Relaxed surfaces of KNa3Li4O8 (P-3m1)

Miller indices refer to the conventional cell with roughly a = 3.3 Å, c = 18.1 Å. A slab's termination, or an adsorbate's site, needn't be the most stable one. Unless it was free, the lattice is the bulk crystal's, which may come from another functional.

A (10-12) slab (8 K, 32 Li, 24 Na and 64 O atoms), relaxed in r2SCAN:
128
Lattice="6.6088 0 0 0 18.9423 0 0 0 26.4718" pbc="T T F"
K 5 1.099 7.602
Na 0.027 9.112 7.945
Li 3.265 15.111 8.204
Li 6.597 15.121 8.205
O 3.343 5.237 8.34
Li 4.946 6.237 8.331
Li 1.716 6.199 8.369
O 1.627 14.161 8.462
O 4.93 15.904 8.473
O 0.018 5.462 8.845
O 0.027 6.986 8.804
O 4.932 14.407 8.807
O 1.626 15.585 8.999
Na 1.788 3.602 9.088
Na 3.278 12.589 9.123
Na 4.983 3.761 9.234
Na 6.588 12.646 9.17
O 3.339 6.45 9.276
O 1.635 9.697 9.295
O 5.016 9.742 9.276
O 3.268 0.645 9.362
O 0.059 2.246 9.381
O 3.479 2.12 9.546
O 6.488 0.769 9.551
O 1.603 11.144 9.7
O 4.965 11.174 9.734
Li 3.314 10.069 10.179
K 3.274 17.255 10.198
K 6.567 17.324 10.178
Li 1.621 0.95 10.296
Li 0.005 10.152 10.413
Li 4.808 0.912 10.488
Na 1.663 7.833 10.528
Na 4.977 7.849 10.512
Li 1.629 14.485 10.705
Li 4.931 14.393 10.791
Li 0.03 5.335 10.857
Li 3.319 5.422 10.924
O 1.682 4.419 11.356
O 4.956 4.444 11.412
O 3.283 13.479 11.382
O 6.593 13.491 11.391
O 3.29 14.955 11.708
O 6.569 14.974 11.693
Na 6.603 2.704 11.766
Na 3.297 2.745 11.855
O 1.646 5.853 11.856
O 5.006 5.889 11.86
O 3.323 8.791 11.9
Na 4.922 11.839 11.927
Na 1.665 11.855 11.886
O 0.009 8.776 11.964
O 1.626 18.61 11.974
O 4.909 18.608 12.021
O 1.646 1.143 12.293
O 4.939 1.133 12.384
O 0 10.221 12.418
O 3.304 10.208 12.434
Li 6.587 0.086 13.041
Li 1.675 9.244 13.022
Li 4.949 9.235 13.033
Li 3.267 0.085 13.062
Na 0.019 6.864 13.243
Na 3.323 6.89 13.229
K 1.624 16.351 13.216
K 4.929 16.346 13.256
Li 1.644 4.52 13.439
Li 4.979 4.51 13.45
Li 3.282 13.669 13.43
Li 6.572 13.67 13.41
O 6.608 3.546 14.038
O 3.304 3.534 14.054
O 1.634 12.621 14.088
O 4.951 12.611 14.179
Na 1.618 1.915 14.545
O 3.313 4.978 14.508
O 1.604 14.089 14.451
O 4.93 14.086 14.498
Na 4.97 1.9 14.585
O 0.018 4.964 14.572
O 1.701 7.866 14.611
O 4.95 7.902 14.616
Na 6.602 11.009 14.617
Na 3.298 11.05 14.705
O 3.265 17.723 14.779
O 6.594 17.741 14.764
O 3.289 0.264 15.081
O 6.587 0.275 15.09
O 1.651 9.311 15.06
O 4.986 9.335 15.116
Li 0.015 8.333 15.548
Li 3.334 8.419 15.615
Li 1.627 18.304 15.681
Li 4.934 18.211 15.767
Na 4.968 5.921 15.944
Na 1.672 5.905 15.96
Li 1.503 12.842 15.984
Li 3.31 3.602 16.059
Li 4.926 12.804 16.176
Li 0.01 3.686 16.292
K 3.263 15.372 16.293
K 6.579 15.442 16.274
O 1.66 2.58 16.738
O 4.908 2.61 16.772
O 0.175 11.635 16.926
O 3.184 12.985 16.92
O 3.363 11.509 17.091
O 6.573 13.109 17.11
O 1.712 4.013 17.195
O 4.939 4.058 17.177
O 0.035 7.304 17.196
Na 1.678 9.993 17.238
Na 3.284 1.108 17.302
Na 6.582 1.165 17.349
Na 5.092 10.153 17.384
O 4.93 17.112 17.473
O 3.322 8.292 17.627
O 3.332 6.769 17.668
O 1.628 18.29 17.665
O 1.626 16.793 17.999
O 4.931 18.535 18.009
Li 1.641 7.517 18.14
Li 5.02 7.556 18.103
O 0.039 8.518 18.132
Li 3.292 17.576 18.266
Li 6.57 17.586 18.268
Na 3.332 4.643 18.526
K 1.695 12.656 18.869

A (10-12) slab (4 K, 16 Li, 12 Na and 32 O atoms), relaxed in r2SCAN with the first 26 atoms held:
64
Lattice="3.3044 0 0 0 18.9423 0 0 0 26.3366" pbc="T T F"
O 1.652 14.331 11.322
O 0 5.255 11.447
O 1.652 9.651 11.84
Na 0 12.714 11.81
O 1.652 15.769 11.777
Na 1.652 3.634 11.934
O 0 6.698 11.904
O 0 0.579 11.966
O 1.652 11.094 12.297
O 0 2.017 12.422
Li 0 10.084 12.978
Li 1.652 1.001 13.101
Na 1.652 7.742 13.236
K 0 17.213 13.236
Li 1.652 14.483 13.371
Li 0 5.399 13.494
O 0 13.467 14.05
O 1.652 4.39 14.175
Na 1.652 11.85 14.538
O 0 14.904 14.505
O 1.652 5.833 14.632
O 0 8.786 14.568
Na 0 2.769 14.662
O 1.652 18.657 14.694
O 0 10.229 15.025
O 1.652 1.152 15.15
K 0 0.631 7.492
Na 1.652 9.857 7.837
Li 1.652 16.245 8.151
Li 0 7.007 8.361
O 0 17.059 8.447
O 0 15.565 8.833
O 1.652 6.197 8.851
O 1.652 7.723 8.998
Na 1.652 13.606 9.08
O 1.652 1.47 9.244
Na 0 4.432 9.214
O 0 10.608 9.184
O 0 12.067 9.579
O 1.652 2.913 9.669
Li 1.652 11.007 10.322
Li 0 1.857 10.416
K 1.652 18.136 10.428
Na 0 8.677 10.546
Li 0 15.29 10.847
Li 1.652 6.197 10.887
Li 1.652 9.279 15.715
Li 0 0.183 15.825
Na 0 6.852 16.046
Li 0 13.608 16.092
Li 1.652 4.589 16.247
K 1.652 16.23 16.367
O 1.652 12.489 16.695
O 0 3.505 16.788
O 1.652 13.887 17.045
O 0 4.891 17.186
O 1.652 8.031 17.268
Na 0 11.102 17.404
Na 1.652 2.111 17.496
O 0 17.971 17.492
O 1.652 9.466 17.774
O 0 0.486 17.924
Li 0 8.494 18.125
Li 1.652 18.515 18.25

A (0001) slab (2 K, 8 Li, 6 Na and 16 O atoms), relaxed in r2SCAN:
32
Lattice="3.3044 0 0 0 5.7234 0 0 0 33.617" pbc="T T F"
K 0 0.04 8.018
O 1.652 4.743 9.562
O 0 1.819 9.663
Li 0 3.708 10.209
Li 1.652 1.002 10.376
O 1.652 4.785 11.059
O 0 1.91 11.159
Na 1.652 2.888 12.495
Na 0 5.701 12.477
O 1.652 0.954 13.894
O 0 3.818 13.903
Li 0 1.903 14.638
Li 1.652 4.775 14.658
O 1.652 0.951 15.407
O 0 3.817 15.414
Na 0 0.004 16.811
Na 1.652 2.858 16.806
O 0 1.911 18.21
O 1.652 4.768 18.203
Li 1.652 0.959 18.979
Li 0 3.811 18.959
O 0 1.908 19.723
O 1.652 4.767 19.714
Na 1.652 2.884 21.14
Na 0 5.698 21.122
O 1.652 0.951 22.458
O 0 3.8 22.558
Li 0 1.86 23.241
Li 1.652 4.878 23.408
O 1.652 1.043 23.954
O 0 3.842 24.055
K 1.652 2.822 25.599

A (01-12) slab (8 K, 32 Li, 24 Na and 64 O atoms), relaxed in r2SCAN with the first 52 atoms held:
128
Lattice="6.6088 0 0 0 18.9423 0 0 0 26.4718" pbc="T T F"
O 1.652 8.715 11.447
O 4.957 8.715 11.447
O 0 17.786 11.574
O 3.304 17.786 11.574
O 0 4.323 11.838
O 3.304 4.323 11.838
K 1.652 0.865 11.934
K 4.957 0.865 11.934
O 1.652 7.272 11.904
O 4.957 7.272 11.904
Na 0 10.336 11.934
Na 3.304 10.336 11.934
O 1.652 13.399 11.963
O 4.957 13.399 11.963
O 0 16.349 12.029
O 3.304 16.349 12.029
O 0 2.885 12.294
O 3.304 2.885 12.294
O 1.652 11.956 12.421
O 4.957 11.956 12.421
Li 1.652 3.883 12.978
Li 4.957 3.883 12.978
Li 0 12.966 13.101
Li 3.304 12.966 13.101
Na 0 6.228 13.236
Na 3.304 6.228 13.236
Na 1.652 15.308 13.36
Na 4.957 15.308 13.36
Li 1.652 8.57 13.494
Li 4.957 8.57 13.494
Li 0 17.653 13.617
Li 3.304 17.653 13.617
O 0 9.58 14.175
O 3.304 9.58 14.175
O 1.652 18.651 14.302
O 4.957 18.651 14.302
O 1.652 5.187 14.566
O 4.957 5.187 14.566
O 0 8.137 14.632
O 3.304 8.137 14.632
K 0 1.729 14.662
K 3.304 1.729 14.662
Na 1.652 11.201 14.662
Na 4.957 11.201 14.662
O 0 14.264 14.691
O 3.304 14.264 14.691
O 1.652 17.214 14.757
O 4.957 17.214 14.757
O 1.652 3.75 15.022
O 4.957 3.75 15.022
O 0 12.821 15.149
O 3.304 12.821 15.149
Na 0 4.063 7.947
Na 1.651 13.235 7.975
Na 4.957 13.235 7.975
Li 1.691 6.972 8.411
Li 4.918 6.972 8.411
Li 0 16.022 8.546
O 3.304 7.953 8.588
Li 3.304 16.041 8.565
K 3.304 0.092 8.777
O 0 6.188 8.819
O 0 7.713 8.897
O 1.649 16.809 8.932
O 4.96 16.809 8.932
K 0 18.929 8.919
O 1.654 15.291 9.092
O 4.955 15.291 9.092
O 1.617 3.308 9.228
O 4.992 3.308 9.228
Na 1.669 9.539 9.21
Na 4.94 9.539 9.21
O 3.304 6.585 9.272
O 0 12.5 9.292
O 3.304 12.538 9.297
O 1.612 1.835 9.516
O 4.997 1.835 9.516
O 0 11.052 9.712
O 3.304 11.09 9.713
Li 3.304 2.95 10.132
Li 0 2.882 10.317
Li 1.655 12.079 10.449
Li 4.954 12.079 10.449
Na 1.665 5.225 10.493
Na 4.944 5.225 10.493
Na 0 14.392 10.686
Na 3.304 14.398 10.69
Li 3.304 7.703 10.888
Li 0 7.773 10.914
Li 1.656 16.916 11.013
Li 4.952 16.916 11.013
Li 0 4.629 15.567
Li 3.304 4.581 15.662
Li 1.648 13.818 15.808
Li 4.961 13.818 15.808
Na 1.635 7.122 15.999
Na 4.973 7.122 15.999
Li 3.304 9.463 16.17
Na 0 16.31 16.206
Na 3.304 16.308 16.205
Li 0 9.393 16.372
Li 1.654 18.607 16.384
Li 4.955 18.607 16.384
O 3.304 0.778 16.942
O 1.68 10.457 16.859
O 4.929 10.457 16.859
O 0 0.786 16.957
O 0 5.647 17.212
O 1.693 9.011 17.262
O 4.916 9.011 17.262
Na 0 11.924 17.427
Na 3.304 11.968 17.397
O 1.652 15.032 17.39
O 4.957 15.032 17.39
O 0 18.329 17.358
O 3.304 18.328 17.369
O 3.304 6.177 17.621
O 3.304 4.65 17.698
O 1.652 13.585 17.874
O 4.957 13.585 17.874
K 1.658 2.387 18.068
K 4.951 2.387 18.068
Li 1.625 5.391 18.071
Li 4.984 5.391 18.071
O 0 4.513 18.242
Li 0 14.528 18.198
Li 3.304 14.537 18.203
Na 3.304 8.301 18.58

A (10-13) slab (8 K, 32 Li, 24 Na and 64 O atoms), relaxed in r2SCAN with the first 50 atoms held:
128
Lattice="6.6088 0 0 1.6522 19.994 0 0 0 26.0255" pbc="T T F"
Na 3.304 1.804 11.162
Na 6.609 1.804 11.162
O 1.652 0.136 11.425
O 4.957 0.136 11.425
Li 1.652 13.584 11.482
Li 4.957 13.584 11.482
O 1.652 4.844 11.551
O 4.957 4.844 11.551
K 3.304 16.308 11.721
K 6.609 16.308 11.721
O 3.304 7.778 11.89
O 6.609 7.778 11.89
O 3.304 12.485 12.016
O 6.609 12.485 12.016
Li 1.652 19.031 11.959
Li 4.957 19.031 11.959
Na 1.652 10.817 12.279
Na 4.957 10.817 12.279
O 3.304 9.145 12.54
O 6.609 9.145 12.54
O 3.304 13.847 12.663
O 6.609 13.847 12.663
Li 1.652 3.341 12.949
Li 4.957 3.341 12.949
Na 3.304 5.696 13.013
Na 6.609 5.696 13.013
Li 1.652 8.052 13.077
Li 4.957 8.052 13.077
O 1.652 17.539 13.362
O 4.957 17.539 13.362
O 3.304 2.248 13.486
O 6.609 2.248 13.486
Na 1.652 0.576 13.747
Na 4.957 0.576 13.747
O 1.652 18.901 14.01
O 4.957 18.901 14.01
O 3.304 3.615 14.136
O 6.609 3.615 14.136
Li 3.304 12.356 14.066
Li 6.609 12.356 14.066
K 1.652 15.079 14.305
K 4.957 15.079 14.305
O 1.652 6.549 14.474
O 4.957 6.549 14.474
Li 3.304 17.802 14.543
Li 6.609 17.802 14.543
O 1.652 11.256 14.6
O 4.957 11.256 14.6
Na 3.304 9.588 14.863
Na 6.609 9.588 14.863
O 6.61 4.748 8.002
Na 3.3 8.585 8.027
Li 1.618 5.689 8.086
Li 4.993 5.688 8.085
O 3.304 0.27 8.45
Na 1.614 3.039 8.415
Na 4.996 3.039 8.415
O 6.609 0.138 8.471
O 3.306 4.904 8.507
O 3.306 6.424 8.608
O 6.61 1.565 8.899
O 3.305 1.681 8.927
K 4.957 18.006 8.88
O 6.609 5.869 9.042
K 1.651 17.901 8.969
Li 6.617 14.636 9.165
Li 3.287 14.654 9.152
Li 1.647 0.504 9.332
Li 4.962 0.504 9.332
O 1.681 9.089 9.432
O 4.91 9.115 9.435
O 1.652 13.74 9.426
O 4.953 15.456 9.521
O 4.947 13.924 9.599
Na 6.635 11.911 9.655
Na 3.308 11.982 9.696
O 1.649 15.195 9.899
O 1.7 10.479 10.003
O 4.94 10.505 10.011
Na 1.651 6.998 10.413
Na 4.957 7.005 10.409
Li 6.606 9.265 10.387
Li 3.305 4.42 10.456
Li 6.608 4.523 10.476
Li 3.299 9.323 10.575
O 1.639 3.488 10.878
O 4.97 3.488 10.878
O 3.308 18.712 10.881
O 6.605 18.712 10.88
O 1.666 7.904 15.148
O 4.943 7.904 15.148
O 1.649 12.675 15.144
O 4.96 12.674 15.145
Li 6.614 2.07 15.45
Li 3.305 6.87 15.55
Li 3.308 2.128 15.638
Na 1.653 4.395 15.613
Na 4.956 4.387 15.617
Li 6.608 6.973 15.57
O 1.604 0.913 16.022
O 4.973 0.888 16.015
O 3.308 16.192 16.126
Na 1.649 19.405 16.329
O 6.618 17.462 16.427
Na 4.931 19.475 16.371
O 6.613 15.931 16.505
O 1.623 2.304 16.593
O 5.003 2.278 16.59
O 3.305 17.646 16.6
Li 1.657 10.888 16.694
Li 4.951 10.888 16.693
Li 1.67 16.733 16.874
Li 4.949 16.751 16.86
O 3.304 5.523 16.983
O 6.608 9.711 17.098
O 3.304 9.828 17.127
K 6.609 13.381 17.145
K 3.305 13.486 17.056
O 6.608 4.968 17.417
O 6.608 6.488 17.518
Na 1.69 8.353 17.611
Na 4.917 8.353 17.611
O 6.609 11.122 17.576
O 3.304 11.254 17.554
Li 1.687 5.703 17.939
Li 4.921 5.705 17.94
Na 6.613 2.808 17.999
O 3.304 6.645 18.023
